Relaxed surfaces of TmPtAs (P-6m2)

Miller indices refer to the conventional cell with roughly a = 4.2 Å, c = 3.8 Å. A slab's termination, or an adsorbate's site, needn't be the most stable one. Unless it was free, the lattice is the bulk crystal's, which may come from another functional.

A (10-11) slab (3 As, 3 Pt and 3 Tm atoms), relaxed in RPBE with the first 5 atoms held:
9
Lattice="4.2935 0 0 2.1468 5.3487 0 0 0 21.5366" pbc="T T F"
Pt 2.147 0.487 6.782
As 2.147 4.654 6.8
Tm 4.294 2.504 7.057
Pt 2.147 3.284 9.073
Tm 2.147 0.179 9.518
As 4.294 2.339 9.988
Pt 4.294 0.628 11.788
Tm 2.147 3.018 12.008
As 4.294 5.203 12.775

A (10-11) slab (3 As, 3 Pt and 3 Tm atoms), relaxed in RPBE with the first 5 atoms held:
9
Lattice="4.2935 0 0 2.1468 5.3487 0 0 0 21.5366" pbc="T T F"
As 4.294 5.259 6.29
Tm 2.147 3.061 7.042
Pt 4.294 0.688 7.282
As 4.294 2.422 9.073
Tm 2.147 0.179 9.518
Pt 2.147 3.375 10.079
Tm 4.294 2.548 11.998
Pt 2.147 0.535 12.267
As 2.147 4.72 12.311

A (10-11) slab with H added as an adsorbate (6 As, 1 H, 6 Pt and 6 Tm atoms), relaxed in RPBE with the first 10 atoms held:
19
Lattice="2.1468 5.3487 0 -6.4403 5.3487 0 0 0 21.5366" pbc="T T F"
As -4.294 5.259 6.29
As 0 5.259 6.29
Tm -2.147 3.061 7.042
Tm -4.294 8.409 7.042
Pt 0 0.688 7.282
Pt -2.147 6.037 7.282
As 0 2.422 9.073
As -2.147 7.771 9.073
Tm -4.294 5.528 9.518
Tm 0 5.528 9.518
Pt -4.299 8.823 9.916
Pt -2.141 3.362 10.047
Tm 0.093 2.647 11.999
Tm -2.24 8.007 12.009
As -4.271 10.227 12.068
As -2.178 4.703 12.221
Pt -0.048 5.968 12.224
Pt -4.265 5.996 12.514
H -4.283 7.49 13.269

A (10-11) slab with H added as an adsorbate (6 As, 1 H, 6 Pt and 6 Tm atoms), relaxed in RPBE with the first 10 atoms held:
19
Lattice="2.1468 5.3487 0 -6.4403 5.3487 0 0 0 21.5366" pbc="T T F"
As -2.147 4.654 6.8
Pt -4.294 5.835 6.782
Pt 0 5.835 6.782
As -4.294 10.003 6.8
Tm 0 2.504 7.057
Tm -2.147 7.852 7.057
Pt -2.147 3.284 9.073
Pt -4.294 8.633 9.073
Tm -4.294 5.528 9.518
Tm 0 5.528 9.518
As 0 2.312 9.979
As -2.147 7.766 10.084
Pt -2.199 5.907 11.747
Pt 0.056 0.58 11.781
Tm -2.062 2.944 12.025
Tm -4.386 8.326 11.994
As 0 5.154 12.744
As -4.285 4.968 12.827
H -4.267 5.628 14.22

A (10-11) slab (6 As, 6 Pt and 6 Tm atoms), relaxed in RPBE with the first 10 atoms held:
18
Lattice="2.1468 5.3487 0 -6.4403 5.3487 0 0 0 21.5366" pbc="T T F"
As -4.294 5.259 6.29
As 0 5.259 6.29
Tm -2.147 3.061 7.042
Tm -4.294 8.409 7.042
Pt 0 0.688 7.282
Pt -2.147 6.037 7.282
As 0 2.422 9.073
As -2.147 7.771 9.073
Tm -4.294 5.528 9.518
Tm 0 5.528 9.518
Pt -4.293 8.809 9.982
Pt -2.144 3.277 10.207
Tm 0.139 2.606 12.011
Tm -2.303 7.868 11.977
Pt -0.003 6.182 12.18
Pt -4.236 5.676 12.321
As -4.364 10.149 12.255
As -2.012 4.711 12.363

A (11-22) slab with H added as an adsorbate (6 As, 1 H, 6 Pt and 6 Tm atoms), relaxed in RPBE with the first 9 atoms held:
19
Lattice="5.7634 0 0 0 7.4366 0 0 0 22.4606" pbc="T T F"
As 4.686 2.333 6.175
Pt 4.398 4.733 6.731
Tm 1.527 3.595 6.781
As 2.648 6.377 7.399
Tm 5.639 7.409 7.835
Pt 3.012 1.387 7.87
Tm 4.19 3.778 9.312
Pt 1.466 5.053 9.265
As 1.354 2.504 9.438
As 5.407 6.212 10.546
Pt 5.255 1.284 10.618
Tm 2.514 0.071 10.717
Tm 1.112 3.756 12.149
Pt 3.868 4.984 12.079
As 4.03 2.556 12.438
Tm 5.152 7.434 13.222
Pt 2.021 1.227 13.447
As 2.299 6.226 13.622
H 1.329 2.62 14.068

A (11-22) slab with H added as an adsorbate (6 As, 1 H, 6 Pt and 6 Tm atoms), relaxed in RPBE with the first 9 atoms held:
19
Lattice="5.7634 0 0 0 7.4366 0 0 0 22.4606" pbc="T T F"
As 4.686 2.333 6.175
Pt 4.398 4.733 6.731
Tm 1.527 3.595 6.781
As 2.648 6.377 7.399
Tm 5.639 7.409 7.835
Pt 3.012 1.387 7.87
Tm 4.19 3.778 9.312
Pt 1.466 5.053 9.265
As 1.354 2.504 9.438
Tm 2.568 0.074 10.587
As 5.433 6.179 10.637
Pt 5.271 1.313 10.684
Tm 1.044 3.614 12.089
Pt 3.685 5.111 12.103
As 3.989 2.633 12.565
Pt 2.274 0.959 13.237
Tm 5.115 7.396 13.185
As 1.889 5.978 13.76
H 2.452 5.759 15.178

A (11-22) slab (6 As, 6 Pt and 6 Tm atoms), relaxed in RPBE with the first 9 atoms held:
18
Lattice="5.7634 0 0 0 7.4366 0 0 0 22.4606" pbc="T T F"
As 4.686 2.333 6.175
Pt 4.398 4.733 6.731
Tm 1.527 3.595 6.781
As 2.648 6.377 7.399
Tm 5.639 7.409 7.835
Pt 3.012 1.387 7.87
Tm 4.19 3.778 9.312
Pt 1.466 5.053 9.265
As 1.354 2.504 9.438
As 5.38 6.223 10.525
Tm 2.54 0.061 10.65
Pt 5.265 1.335 10.699
Tm 1.089 3.691 12.124
Pt 3.719 5.105 12.09
As 4.078 2.659 12.555
Pt 2.326 1.021 13.227
Tm 5.2 7.313 13.181
As 2.043 6.055 13.783
